Relaxed structures: Pm-3m TmMg(100) on C2/m TaTe2(20-1)

5 cells of TmMg(100) on 2 of TaTe2(20-1), with [010] along [010]; the film is strained by +3.6% and −1.7% in the plane and −1.1% along its normal. The learned potential PET-MAD placed the film on the substrate, for up to three pairs of terminations. DFT then relaxed up to 6 Å on each side of the interface, with the rest of the substrate held and the rest of the film rigid, and the same atoms of each slab alone.

The interface (20 Mg, 12 Ta, 24 Te and 20 Tm atoms), relaxed in r2SCAN+rVV10:
76
Lattice="3.6709 0 0 0 19.3522 0 0 0 40.32" pbc="T T F"
Te 3.664 8.559 6.94
Te 1.828 18.235 6.94
Te 1.827 5.48 6.982
Te 3.663 15.156 6.982
Te 3.661 2.148 7.441
Te 1.825 11.825 7.441
Ta 3.662 6.461 8.908
Ta 1.831 9.24 8.854
Ta 1.826 16.137 8.908
Ta 3.666 18.916 8.854
Ta 1.827 3.697 8.969
Ta 3.663 13.373 8.969
Te 1.825 1.117 10.348
Te 3.66 10.793 10.348
Te 1.83 7.434 10.825
Te 3.665 17.11 10.825
Te 3.664 4.381 10.882
Te 1.829 14.057 10.882
Te 3.668 1.912 13.614
Te 3.668 8.259 13.747
Te 1.831 11.701 13.664
Te 1.831 18.218 13.791
Te 1.833 5.325 14.473
Te 3.665 14.753 14.639
Ta 1.833 9.563 15.346
Ta 1.833 2.511 15.518
Ta 3.666 11.91 15.736
Ta 3.666 19.169 15.733
Ta 1.827 16.503 15.776
Ta 3.669 6.824 16.126
Te 3.668 4.017 17.008
Te 3.669 9.628 17.409
Te 1.833 13.214 17.563
Te 1.832 0.923 17.679
Te 3.661 17.137 17.779
Te 1.837 6.525 18.547
Tm 1.82 15.55 19.473
Tm 0.001 11.941 19.648
Tm 0.001 0.023 19.887
Tm 0.007 4.293 19.941
Tm 0.004 8.357 20.083
Mg 1.842 2.187 21.663
Mg 1.843 6.235 21.841
Mg 1.842 10.232 21.78
Mg 1.844 17.692 21.832
Mg 1.848 13.662 21.871
Tm 0.008 4.166 23.516
Tm 0.009 15.748 23.509
Tm 0.009 0.365 23.571
Tm 0.008 8.157 23.583
Tm 0.011 11.924 23.724
Mg 1.845 2.276 25.384
Mg 1.845 6.146 25.384
Mg 1.845 10.016 25.384
Mg 1.845 13.887 25.384
Mg 1.845 17.757 25.384
Tm 0.009 0.34 27.232
Tm 0.009 4.211 27.232
Tm 0.009 8.081 27.232
Tm 0.009 11.952 27.232
Tm 0.009 15.822 27.232
Mg 1.847 2.275 29.118
Mg 1.847 6.146 29.118
Mg 1.847 10.016 29.118
Mg 1.847 13.886 29.118
Mg 1.847 17.757 29.118
Tm 0.008 0.34 31.044
Tm 0.008 4.211 31.044
Tm 0.008 8.081 31.044
Tm 0.008 11.952 31.044
Tm 0.008 15.822 31.044
Mg 1.845 2.275 33.014
Mg 1.845 6.146 33.014
Mg 1.845 10.016 33.014
Mg 1.845 13.887 33.014
Mg 1.845 17.757 33.014

The strained slab of Pm-3m TmMg(100) alone (20 Mg and 20 Tm atoms), relaxed in r2SCAN+rVV10:
40
Lattice="3.6709 0 0 0 19.3522 0 0 0 26.88" pbc="T T F"
Tm 0.038 0.488 7.014
Tm 0.038 4.359 7.014
Tm 0.038 8.229 7.014
Tm 0.038 12.1 7.014
Tm 0.038 15.97 7.014
Mg 1.874 2.423 8.781
Mg 1.874 6.294 8.781
Mg 1.874 10.164 8.781
Mg 1.874 14.035 8.781
Mg 1.874 17.905 8.781
Tm 0.038 0.488 10.621
Tm 0.038 4.359 10.621
Tm 0.038 8.229 10.621
Tm 0.038 12.1 10.621
Tm 0.038 15.97 10.621
Mg 1.874 2.423 12.469
Mg 1.874 6.294 12.469
Mg 1.874 10.164 12.469
Mg 1.874 14.034 12.469
Mg 1.874 17.905 12.469
Tm 0.038 0.488 14.317
Tm 0.038 4.358 14.317
Tm 0.038 8.229 14.317
Tm 0.038 12.099 14.317
Tm 0.038 15.97 14.317
Mg 1.875 2.423 16.203
Mg 1.875 6.293 16.203
Mg 1.875 10.164 16.203
Mg 1.875 14.034 16.203
Mg 1.875 17.905 16.203
Tm 0.036 0.488 18.13
Tm 0.036 4.358 18.13
Tm 0.036 8.229 18.13
Tm 0.036 12.099 18.13
Tm 0.036 15.97 18.13
Mg 1.874 2.423 20.099
Mg 1.874 6.293 20.099
Mg 1.874 10.164 20.099
Mg 1.874 14.034 20.099
Mg 1.874 17.905 20.099

The interface (20 Mg, 12 Ta, 24 Te and 20 Tm atoms), relaxed in r2SCAN+rVV10:
76
Lattice="3.6709 0 0 0 19.3522 0 0 0 40.32" pbc="T T F"
Te 3.664 8.559 7.138
Te 1.828 18.235 7.138
Te 1.827 5.48 7.179
Te 3.663 15.156 7.179
Te 3.661 2.148 7.638
Te 1.825 11.825 7.638
Ta 3.662 6.461 9.106
Ta 1.831 9.24 9.052
Ta 1.826 16.137 9.106
Ta 3.666 18.916 9.052
Ta 1.827 3.697 9.167
Ta 3.663 13.373 9.167
Te 1.825 1.117 10.546
Te 3.66 10.793 10.546
Te 1.83 7.434 11.023
Te 3.665 17.11 11.023
Te 3.664 4.381 11.08
Te 1.829 14.057 11.08
Te 3.667 1.954 13.683
Te 1.832 18.215 13.881
Te 3.668 8.774 14.036
Te 1.833 11.706 14.041
Te 1.832 5.442 14.347
Te 3.668 14.978 14.543
Ta 1.832 2.744 15.515
Ta 3.668 19.212 15.744
Ta 3.668 6.947 15.94
Ta 3.668 12.319 15.943
Ta 1.833 16.596 16.015
Ta 1.833 9.56 16.074
Te 3.668 4.275 17.078
Te 1.833 13.959 17.332
Te 1.832 1.045 17.529
Te 1.832 7.277 17.984
Te 3.668 17.419 17.968
Te 3.669 10.633 18.097
Mg 1.834 4.233 19.443
Mg 1.834 15.854 19.627
Mg 1.834 12.741 19.907
Mg 1.834 9.207 19.971
Mg 1.834 1.059 20.303
Tm 3.67 6.7 21.502
Tm 3.67 18.021 21.536
Tm 3.669 10.939 21.818
Tm 3.67 3.14 21.91
Tm 3.67 14.549 22.015
Mg 1.834 0.878 23.44
Mg 1.834 8.729 23.427
Mg 1.834 5.046 23.648
Mg 1.834 16.547 23.713
Mg 1.834 12.644 23.752
Tm 3.67 2.976 25.412
Tm 3.67 6.847 25.412
Tm 3.67 10.717 25.412
Tm 3.67 14.587 25.412
Tm 3.67 18.458 25.412
Mg 1.834 1.041 27.26
Mg 1.834 4.911 27.26
Mg 1.834 8.782 27.26
Mg 1.834 12.652 27.26
Mg 1.834 16.523 27.26
Tm 3.663 2.978 29.183
Tm 3.663 6.848 29.183
Tm 3.663 10.718 29.183
Tm 3.663 14.589 29.183
Tm 3.663 18.459 29.183
Mg 1.833 1.044 31.092
Mg 1.833 4.915 31.092
Mg 1.833 8.785 31.092
Mg 1.833 12.655 31.092
Mg 1.833 16.526 31.092
Tm 3.667 2.978 32.947
Tm 3.667 6.849 32.947
Tm 3.667 10.719 32.947
Tm 3.667 14.589 32.947
Tm 3.667 18.46 32.947

The strained slab of Pm-3m TmMg(100) alone (20 Mg and 20 Tm atoms), relaxed in r2SCAN+rVV10:
40
Lattice="3.6709 0 0 0 19.3522 0 0 0 26.88" pbc="T T F"
Mg 1.834 1.125 6.921
Mg 1.834 4.996 6.921
Mg 1.834 8.866 6.921
Mg 1.834 12.736 6.921
Mg 1.834 16.607 6.921
Tm 3.669 3.06 8.877
Tm 3.669 6.931 8.877
Tm 3.669 10.801 8.877
Tm 3.669 14.672 8.877
Tm 3.669 18.542 8.877
Mg 1.833 1.125 10.732
Mg 1.833 4.996 10.732
Mg 1.833 8.866 10.732
Mg 1.833 12.737 10.732
Mg 1.833 16.607 10.732
Tm 3.669 3.061 12.563
Tm 3.669 6.931 12.563
Tm 3.669 10.801 12.563
Tm 3.669 14.672 12.563
Tm 3.669 18.542 12.563
Mg 1.833 1.125 14.411
Mg 1.833 4.996 14.411
Mg 1.833 8.866 14.411
Mg 1.833 12.737 14.411
Mg 1.833 16.607 14.411
Tm 3.663 3.062 16.334
Tm 3.663 6.932 16.334
Tm 3.663 10.803 16.334
Tm 3.663 14.673 16.334
Tm 3.663 18.544 16.334
Mg 1.833 1.129 18.243
Mg 1.833 4.999 18.243
Mg 1.833 8.869 18.243
Mg 1.833 12.74 18.243
Mg 1.833 16.61 18.243
Tm 3.666 3.062 20.098
Tm 3.666 6.933 20.098
Tm 3.666 10.803 20.098
Tm 3.666 14.674 20.098
Tm 3.666 18.544 20.098
